Relaxed structures from a DFT study of C on Si's site next to N on Si's site in Si (Fd-3m)

They can include metastable forms, forms that only their symmetry keeps from distorting, and reference structures, such as a clean host or a free molecule. Many lattices were held, and may come from another functional. Learned potentials proposed many of the starting structures, and made any amorphous part.

A supercell with the defect (1 C, 1 N and 214 Si atoms, net moment 1 μB), relaxed in HSE06:
216
Lattice="16.3327 0 0 0 0 16.3327 0 -16.3327 0" pbc="T T T"
Si 0.677 -15.657 0.68
Si 6.099 -15.667 0.668
Si 11.56 -15.652 0.701
Si 3.394 -12.949 0.673
Si 8.842 -12.935 0.686
Si 14.292 -12.921 0.701
Si 0.684 -10.21 0.677
Si 6.125 -10.215 0.674
Si 11.574 -10.203 0.685
Si 3.407 -7.495 0.653
Si 8.855 -7.486 0.672
Si 14.305 -7.459 0.668
Si 0.684 -4.76 0.666
Si 6.134 -4.768 0.654
Si 11.587 -4.755 0.673
Si 3.4 -2.045 0.667
Si 8.849 -2.044 0.678
Si 14.296 -2.039 0.681
Si 4.75 -14.306 2.048
Si 7.483 -11.574 2.045
Si 4.763 -8.857 2.031
Si 10.213 -8.845 2.044
Si 15.655 -8.845 2.042
Si 2.047 -6.138 2.016
Si 7.496 -6.124 2.03
Si 12.945 -6.11 2.048
Si 4.777 -3.408 2.016
Si 15.661 -3.402 2.04
Si 2.041 -0.689 2.04
Si 7.485 -0.683 2.043
Si 10.201 -14.291 2.062
Si 15.654 -14.298 2.052
Si 2.033 -11.603 2.054
Si 12.93 -11.563 2.062
Si 10.243 -3.393 2.054
Si 12.938 -0.682 2.052
Si 3.393 -15.672 3.42
Si 8.859 -15.667 3.429
Si 14.297 -15.658 3.415
Si 6.126 -12.948 3.401
Si 11.575 -12.936 3.424
Si 3.407 -10.235 3.393
Si 8.854 -10.215 3.403
Si 14.305 -10.219 3.429
Si 0.696 -7.487 3.4
Si 6.139 -7.5 3.388
Si 11.587 -7.487 3.402
Si 3.427 -4.788 3.364
Si 8.874 -4.768 3.392
Si 14.31 -4.753 3.42
Si 0.692 -2.053 3.408
Si 6.126 -2.055 3.401
Si 0.685 -12.983 3.453
Si 11.623 -2.045 3.452
Si 2.047 -8.872 4.75
Si 4.781 -6.142 4.745
Si 2.078 -3.437 4.726
Si 2.025 -14.381 4.849
Si 7.48 -14.305 4.778
Si 12.942 -14.303 4.787
Si 4.76 -11.598 4.767
Si 10.21 -11.572 4.776
Si 15.654 -11.614 4.805
Si 7.497 -8.857 4.764
Si 12.945 -8.841 4.779
Si 10.237 -6.121 4.767
Si 15.671 -6.118 4.77
Si 7.511 -3.408 4.75
Si 13.02 -3.386 4.85
Si 4.757 -0.7 4.771
Si 10.254 -0.682 4.805
Si 15.661 -0.689 4.774
Si 6.107 -15.671 6.135
Si 3.392 -12.963 6.136
Si 8.854 -12.948 6.133
Si 0.684 -10.221 6.128
Si 6.135 -10.235 6.12
Si 11.586 -10.215 6.133
Si 3.427 -7.524 6.099
Si 8.873 -7.495 6.121
Si 14.311 -7.468 6.135
Si 0.734 -4.77 6.118
Si 6.163 -4.788 6.1
Si 11.601 -4.753 6.136
Si 3.408 -2.094 6.119
Si 8.861 -2.045 6.128
Si 11.642 -15.67 6.193
Si 14.309 -13.002 6.192
Si 0.673 -15.8 6.255
Si 14.439 -2.034 6.256
Si 4.678 -14.381 7.503
Si 10.225 -14.304 7.497
Si 2.039 -11.585 7.489
Si 7.474 -11.604 7.495
Si 12.943 -11.586 7.498
Si 4.777 -8.872 7.479
Si 10.242 -8.834 7.495
Si 15.661 -8.848 7.487
Si 2.077 -6.162 7.45
Si 7.511 -6.138 7.48
Si 13.02 -6.039 7.502
Si 4.801 -3.438 7.451
Si 10.224 -3.4 7.489
Si 7.487 -0.69 7.486
Si 15.651 -14.398 7.606
Si 16.019 -3.271 7.617
Si 1.909 -1.047 7.618
Si 13.038 -0.68 7.606
N 1.023 -2.386 8.503
Si 8.846 -15.657 8.849
Si 6.075 -12.984 8.843
Si 3.4 -10.221 8.843
Si 8.849 -10.21 8.843
Si 0.692 -7.48 8.835
Si 6.127 -7.488 8.832
Si 11.623 -7.436 8.842
Si 3.41 -4.77 8.793
Si 8.861 -4.761 8.844
Si 6.12 -2.053 8.836
Si 3.272 -15.799 8.855
Si 0.676 -12.945 8.852
Si 11.572 -12.934 8.858
Si 14.296 -10.208 8.85
Si 14.438 -4.633 8.854
Si 11.583 -2.037 8.851
Si 14.402 -15.762 9.142
Si 1.91 -3.271 9.841
Si 1.922 -14.398 10.209
Si 7.475 -14.298 10.206
Si 4.723 -11.614 10.206
Si 10.207 -11.567 10.216
Si 15.648 -11.574 10.212
Si 2.041 -8.849 10.2
Si 7.485 -8.845 10.205
Si 12.938 -8.835 10.206
Si 4.758 -6.118 10.189
Si 10.254 -6.083 10.206
Si 15.66 -6.113 10.2
Si 7.488 -3.402 10.2
Si 13.037 -3.282 10.208
Si 4.753 -0.688 10.2
Si 10.213 -0.677 10.212
Si 12.918 -14.279 10.256
C 15.3 -0.327 10.56
Si 0.673 -4.633 11.423
Si 3.272 -2.033 11.421
Si 0.386 -15.763 11.458
Si 3.392 -7.468 11.549
Si 6.108 -4.753 11.55
Si 14.402 -1.746 11.458
Si 6.113 -15.658 11.563
Si 11.539 -15.628 11.593
Si 3.335 -13.002 11.551
Si 8.825 -12.921 11.568
Si 14.266 -12.899 11.593
Si 0.677 -10.208 11.564
Si 6.098 -10.22 11.555
Si 11.561 -10.186 11.569
Si 8.859 -7.458 11.554
Si 14.298 -7.473 11.562
Si 11.641 -4.695 11.55
Si 8.846 -2.039 11.564
Si 2.025 -6.039 12.841
Si 4.678 -3.386 12.84
Si 15.651 -3.282 12.822
Si 1.921 -0.68 12.823
Si 4.741 -14.303 12.918
Si 10.176 -14.273 12.947
Si 15.604 -14.279 12.942
Si 2.03 -11.585 12.917
Si 7.465 -11.562 12.93
Si 12.912 -11.536 12.948
Si 4.749 -8.84 12.916
Si 10.201 -8.826 12.93
Si 15.654 -8.835 12.922
Si 7.48 -6.109 12.916
Si 12.942 -6.101 12.918
Si 10.224 -3.391 12.917
Si 7.474 -0.682 12.922
Si 12.917 -0.633 12.942
Si 3.335 -15.671 14.218
Si 0.685 -7.436 14.237
Si 14.31 -4.695 14.218
Si 6.075 -2.045 14.237
Si 8.826 -15.653 14.3
Si 14.267 -15.628 14.321
Si 0.67 -12.934 14.287
Si 6.104 -12.936 14.285
Si 11.559 -12.92 14.301
Si 3.394 -10.215 14.273
Si 8.843 -10.203 14.286
Si 14.292 -10.186 14.3
Si 6.126 -7.486 14.273
Si 11.575 -7.464 14.285
Si 3.392 -4.753 14.259
Si 8.854 -4.754 14.273
Si 0.676 -2.037 14.277
Si 11.572 -2.032 14.287
Si 2.03 -14.304 15.635
Si 4.75 -11.572 15.649
Si 2.033 -8.834 15.617
Si 7.483 -8.844 15.647
Si 4.76 -6.121 15.623
Si 10.211 -6.112 15.649
Si 15.654 -6.084 15.606
Si 2.039 -3.4 15.636
Si 7.473 -3.393 15.618
Si 12.943 -3.391 15.635
Si 4.722 -0.682 15.606
Si 15.647 -0.676 15.647
Si 7.466 -14.292 15.659
Si 12.913 -14.273 15.684
Si 10.2 -11.561 15.661
Si 15.643 -11.567 15.653
Si 12.93 -8.825 15.659
Si 10.206 -0.671 15.654
